Relaxed structures: Im-3m Na(110) on Pnnm Ti2Se(100)

8 cells of Na(110) on 2 of Ti2Se(100), with [1-13] along [001]; the film is strained by +3.8% and −3.3% in the plane and −0.5% along its normal. The learned potential PET-MAD placed the film on the substrate, for up to three pairs of terminations. DFT then relaxed up to 6 Å on each side of the interface, with the rest of the substrate held and the rest of the film rigid, and the same atoms of each slab alone.

The interface (Na32Se24Ti48), relaxed in r2SCAN+rVV10:
104
Lattice="-6.8621 0 0 -3.4311 -14.4875 0 0 0 35.84" pbc="T T F"
Se -5.147 -6.197 7.103
Se -1.716 -6.197 7.103
Se -6.864 -13.242 7.436
Se -3.433 -13.242 7.436
Se -8.581 -9.581 7.767
Se -5.15 -9.581 7.767
Ti -6.863 -4.576 8.058
Ti -3.431 -4.576 8.058
Ti -6.863 -7.704 8.444
Ti -3.432 -7.704 8.444
Ti -6.861 -1.081 8.805
Ti -3.43 -1.081 8.805
Ti -6.865 -11.031 9.04
Ti -3.434 -11.031 9.04
Se -5.146 -3.001 9.075
Se -1.715 -3.001 9.075
Ti -8.578 -13.417 9.195
Ti -5.147 -13.417 9.195
Ti -5.147 -5.747 9.745
Ti -1.716 -5.747 9.745
Ti -8.581 -8.888 10.371
Ti -5.15 -8.888 10.371
Se -8.58 -11.512 10.873
Se -5.149 -11.512 10.873
Ti -5.147 -1.169 11.018
Ti -1.716 -1.169 11.018
Ti -6.864 -3.498 11.057
Ti -3.433 -3.498 11.057
Ti -6.863 -13.44 11.434
Ti -3.432 -13.44 11.434
Ti -6.865 -6.965 11.723
Ti -3.434 -6.965 11.723
Se -5.148 -5.059 12.218
Se -1.717 -5.059 12.218
Ti -6.864 -10.215 12.269
Ti -3.433 -10.215 12.269
Se -6.863 -1.272 12.893
Se -3.432 -1.272 12.893
Se -8.579 -8.485 13.03
Se -5.149 -8.485 13.031
Se -6.862 -12.3 13.694
Se -3.432 -12.299 13.691
Ti -5.148 -2.992 13.664
Ti -1.717 -2.992 13.663
Ti -8.578 -14.195 14.131
Ti -5.147 -14.198 14.133
Ti -5.152 -6.183 14.602
Ti -1.719 -6.184 14.609
Ti -8.576 -10.731 14.861
Ti -5.147 -10.732 14.863
Ti -6.868 -8.387 14.939
Ti -3.429 -8.385 14.939
Se -6.869 -4.252 15.107
Se -3.428 -4.253 15.104
Ti -6.864 -1.587 15.514
Ti -3.427 -1.586 15.517
Ti -3.432 -12.941 16.144
Ti -6.861 -12.945 16.151
Se -6.866 -10.31 16.81
Se -3.425 -10.3 16.804
Ti -6.834 -6.153 16.882
Ti -3.483 -6.152 16.884
Ti -5.143 -3.597 16.883
Ti -1.722 -3.619 16.918
Ti -8.572 -8.313 17.122
Ti -5.147 -8.346 17.1
Ti -5.154 -0.269 17.28
Ti -1.708 -0.27 17.288
Ti -8.592 -11.905 17.914
Ti -5.13 -11.898 17.914
Se -6.852 -2.077 18.169
Se -3.428 -2.061 18.177
Na -5.385 -6.638 19.791
Na -1.919 -6.239 19.793
Na -6.858 -9.741 19.908
Na -3.365 -9.62 19.958
Na -6.898 -13.831 20.064
Na -3.467 -13.784 20.134
Na -5.078 -3.414 20.169
Na -1.634 -2.649 20.472
Na -5.017 -11.217 22.673
Na -8.563 -12.218 22.766
Na -7.729 -8.678 23.047
Na -4.088 -7.518 23.009
Na -6.869 -5.157 22.978
Na -5.892 -1.485 23.046
Na -3.239 -3.981 23.175
Na -2.288 -0.279 23.192
Na -3.743 -13.596 25.963
Na -6.745 -11.785 25.963
Na -2.885 -9.974 25.963
Na -5.887 -8.163 25.963
Na -2.027 -6.352 25.963
Na -5.029 -4.541 25.963
Na -1.169 -2.73 25.963
Na -4.171 -0.919 25.963
Na -8.674 -12.686 28.905
Na -4.815 -10.875 28.905
Na -7.817 -9.064 28.905
Na -3.957 -7.253 28.905
Na -6.959 -5.442 28.905
Na -3.099 -3.632 28.905
Na -6.101 -1.821 28.905
Na -2.241 -0.01 28.905

The strained slab of Im-3m Na(110) alone (Na32), relaxed in r2SCAN+rVV10:
32
Lattice="-6.8621 0 0 -3.4311 -14.4875 0 0 0 22.4" pbc="T T F"
Na -3.734 -13.61 6.839
Na -6.746 -11.803 6.838
Na -2.877 -9.99 6.827
Na -5.874 -8.182 6.829
Na -2.009 -6.366 6.847
Na -5.015 -4.558 6.829
Na -1.153 -2.743 6.821
Na -4.16 -0.938 6.842
Na -8.666 -12.715 9.714
Na -4.803 -10.904 9.708
Na -7.805 -9.084 9.707
Na -3.944 -7.286 9.714
Na -6.932 -5.464 9.713
Na -3.083 -3.657 9.705
Na -6.101 -1.847 9.711
Na -2.232 -0.029 9.714
Na -3.73 -13.617 12.638
Na -6.732 -11.807 12.638
Na -2.873 -9.996 12.638
Na -5.875 -8.185 12.638
Na -2.015 -6.374 12.638
Na -5.017 -4.563 12.638
Na -1.157 -2.752 12.638
Na -4.159 -0.941 12.638
Na -8.662 -12.708 15.579
Na -4.802 -10.897 15.579
Na -7.805 -9.086 15.579
Na -3.945 -7.275 15.579
Na -6.947 -5.464 15.579
Na -3.087 -3.653 15.579
Na -6.089 -1.842 15.579
Na -2.229 -0.032 15.579

The interface (Na32Se24Ti48), relaxed in r2SCAN+rVV10:
104
Lattice="-6.8621 0 0 -3.4311 -14.4875 0 0 0 35.84" pbc="T T F"
Se -5.148 -6.169 6.859
Se -1.717 -6.169 6.859
Se -8.581 -9.556 7.52
Se -5.149 -9.556 7.52
Ti -6.863 -4.55 7.832
Ti -3.432 -4.55 7.832
Ti -6.863 -7.669 8.192
Ti -3.432 -7.669 8.192
Ti -6.865 -1.016 8.655
Ti -3.433 -1.016 8.655
Ti -8.579 -13.348 8.832
Ti -5.147 -13.348 8.832
Ti -6.864 -10.871 8.901
Ti -3.433 -10.871 8.901
Se -5.147 -2.98 8.853
Se -1.716 -2.98 8.853
Ti -5.147 -5.729 9.504
Ti -1.716 -5.729 9.504
Ti -8.581 -8.879 10.124
Ti -5.149 -8.879 10.124
Se -8.58 -11.514 10.64
Se -5.149 -11.514 10.64
Ti -6.863 -3.494 10.816
Ti -3.432 -3.494 10.816
Ti -5.147 -1.136 10.778
Ti -1.716 -1.136 10.778
Ti -6.862 -13.426 11.1
Ti -3.431 -13.426 11.1
Ti -6.865 -6.954 11.482
Ti -3.434 -6.954 11.482
Ti -6.863 -10.216 12.046
Ti -3.432 -10.216 12.046
Se -5.148 -5.055 11.973
Se -1.717 -5.055 11.973
Se -6.862 -1.244 12.64
Se -3.431 -1.244 12.64
Se -8.578 -8.488 12.757
Se -5.147 -8.488 12.757
Se -6.858 -12.322 13.441
Se -3.429 -12.32 13.444
Ti -5.144 -2.974 13.395
Ti -1.717 -2.975 13.394
Ti -8.576 -14.193 13.933
Ti -5.143 -14.194 13.933
Ti -5.149 -6.175 14.338
Ti -1.723 -6.173 14.34
Ti -8.569 -10.726 14.568
Ti -5.149 -10.727 14.573
Ti -3.433 -8.346 14.645
Ti -6.864 -8.359 14.656
Se -3.437 -4.252 14.823
Se -6.857 -4.247 14.81
Ti -6.848 -1.6 15.281
Ti -3.436 -1.6 15.286
Ti -6.867 -12.896 15.93
Ti -3.412 -12.904 15.94
Se -3.417 -10.192 16.446
Se -6.87 -10.22 16.485
Ti -6.876 -6.128 16.588
Ti -3.462 -6.134 16.626
Ti -5.148 -3.666 16.634
Ti -1.706 -3.645 16.593
Ti -8.57 -8.254 16.841
Ti -5.157 -8.288 16.86
Ti -5.131 -0.356 17.145
Ti -1.708 -0.346 17.083
Ti -5.088 -11.652 17.629
Ti -8.623 -11.651 17.686
Se -6.876 -2.22 17.937
Se -3.405 -2.227 17.957
Se -6.812 -13.343 18.543
Se -3.427 -13.394 18.604
Na -2.268 -5.045 19.526
Na -5.837 -6.163 19.556
Na -3.343 -8.436 19.735
Na -6.961 -9.416 19.804
Na -5.186 -2.649 20.295
Na -1.675 -0.926 20.314
Na -4.385 -11.623 20.796
Na -8.279 -13.283 20.9
Na -8.226 -7.026 22.884
Na -4.39 -5.244 22.991
Na -7.503 -3.51 23.032
Na -5.231 -8.828 23.11
Na -8.992 -10.527 23.187
Na -3.595 -1.587 23.327
Na -10.134 -14.416 23.411
Na -6.155 -12.494 23.504
Na -8.079 -13.388 26.135
Na -4.22 -11.577 26.135
Na -7.222 -9.766 26.135
Na -3.362 -7.955 26.135
Na -6.364 -6.144 26.135
Na -2.504 -4.333 26.135
Na -5.506 -2.522 26.135
Na -1.646 -0.711 26.135
Na -10.009 -14.289 29.077
Na -6.149 -12.479 29.077
Na -9.152 -10.667 29.077
Na -5.292 -8.857 29.077
Na -8.294 -7.046 29.077
Na -4.434 -5.235 29.077
Na -7.436 -3.424 29.077
Na -3.576 -1.613 29.077

The interface (Na32Se24Ti48), relaxed in r2SCAN+rVV10:
104
Lattice="-6.8621 0 0 -3.4311 -14.4875 0 0 0 35.84" pbc="T T F"
Se -6.864 -12.342 7.114
Se -3.433 -12.342 7.114
Ti -5.148 -2.527 7.386
Ti -1.717 -2.527 7.386
Ti -8.58 -14.147 7.939
Ti -5.149 -14.147 7.939
Ti -5.15 -6.176 8.209
Ti -1.719 -6.176 8.209
Ti -8.58 -10.903 8.4
Ti -5.149 -10.903 8.4
Ti -6.866 -8.343 8.4
Ti -3.435 -8.343 8.4
Se -6.864 -4.185 8.382
Se -3.433 -4.185 8.382
Ti -6.864 -1.524 9.101
Ti -3.433 -1.524 9.101
Ti -6.862 -12.861 9.728
Ti -3.431 -12.861 9.728
Se -6.863 -10.221 10.165
Se -3.432 -10.221 10.165
Ti -6.863 -6.093 10.323
Ti -3.432 -6.093 10.323
Ti -5.147 -3.743 10.363
Ti -1.716 -3.743 10.363
Ti -8.577 -8.309 10.662
Ti -5.146 -8.309 10.662
Ti -5.149 -0.292 11.086
Ti -1.718 -0.292 11.086
Ti -8.577 -11.508 11.603
Ti -5.146 -11.508 11.603
Se -6.864 -2.195 11.558
Se -3.432 -2.195 11.558
Se -5.147 -6.006 12.216
Se -1.716 -6.006 12.216
Se -6.862 -13.243 12.324
Se -3.431 -13.243 12.324
Se -8.575 -9.403 13.005
Se -5.145 -9.407 12.999
Ti -6.863 -4.271 13.001
Ti -3.431 -4.271 13.001
Ti -6.86 -7.54 13.509
Ti -3.431 -7.54 13.51
Ti -6.861 -1.07 13.893
Ti -3.437 -1.071 13.892
Ti -6.863 -11.009 14.114
Ti -3.421 -11.011 14.112
Ti -8.577 -13.359 14.201
Ti -5.147 -13.378 14.192
Se -5.148 -3.003 14.423
Se -1.717 -3.005 14.423
Ti -1.715 -5.65 14.872
Ti -5.144 -5.646 14.866
Ti -8.574 -8.841 15.515
Ti -5.138 -8.834 15.499
Se -8.571 -11.501 16.022
Se -5.138 -11.547 15.978
Ti -6.866 -3.541 16.241
Ti -3.43 -3.538 16.244
Ti -5.152 -1.141 16.186
Ti -1.725 -1.13 16.172
Ti -6.883 -13.432 16.434
Ti -3.411 -13.439 16.421
Ti -6.867 -6.888 16.683
Ti -3.414 -6.886 16.689
Ti -6.771 -10.088 17.213
Ti -3.49 -10.104 17.228
Se -5.145 -5.042 17.535
Se -1.712 -5.044 17.565
Se -6.889 -1.361 17.993
Se -3.43 -1.343 18.001
Se -5.129 -8.324 18.147
Se -8.569 -8.439 18.177
Na -5.169 -13.44 19.399
Na -8.632 -14.026 19.488
Na -5.199 -3.029 19.62
Na -1.768 -2.943 19.734
Na -6.841 -6.575 19.942
Na -3.376 -6.41 19.983
Na -8.242 -10.821 20.077
Na -4.736 -10.029 20.45
Na -3.021 -12.532 22.821
Na -7.105 -1.595 22.816
Na -3.493 -0.263 22.756
Na -8.889 -8.762 22.899
Na -8.037 -5.141 22.909
Na -4.348 -3.907 22.892
Na -6.25 -11.21 23.108
Na -5.25 -7.484 23.059
Na -4.956 -13.633 25.872
Na -7.958 -11.822 25.872
Na -4.098 -10.011 25.872
Na -7.1 -8.2 25.872
Na -3.24 -6.389 25.872
Na -6.242 -4.578 25.872
Na -2.382 -2.767 25.872
Na -5.385 -0.956 25.872
Na -3.026 -12.723 28.813
Na -6.028 -10.912 28.813
Na -2.168 -9.101 28.813
Na -5.17 -7.29 28.813
Na -1.31 -5.479 28.813
Na -4.312 -3.669 28.813
Na -0.452 -1.858 28.813
Na -3.454 -0.047 28.813
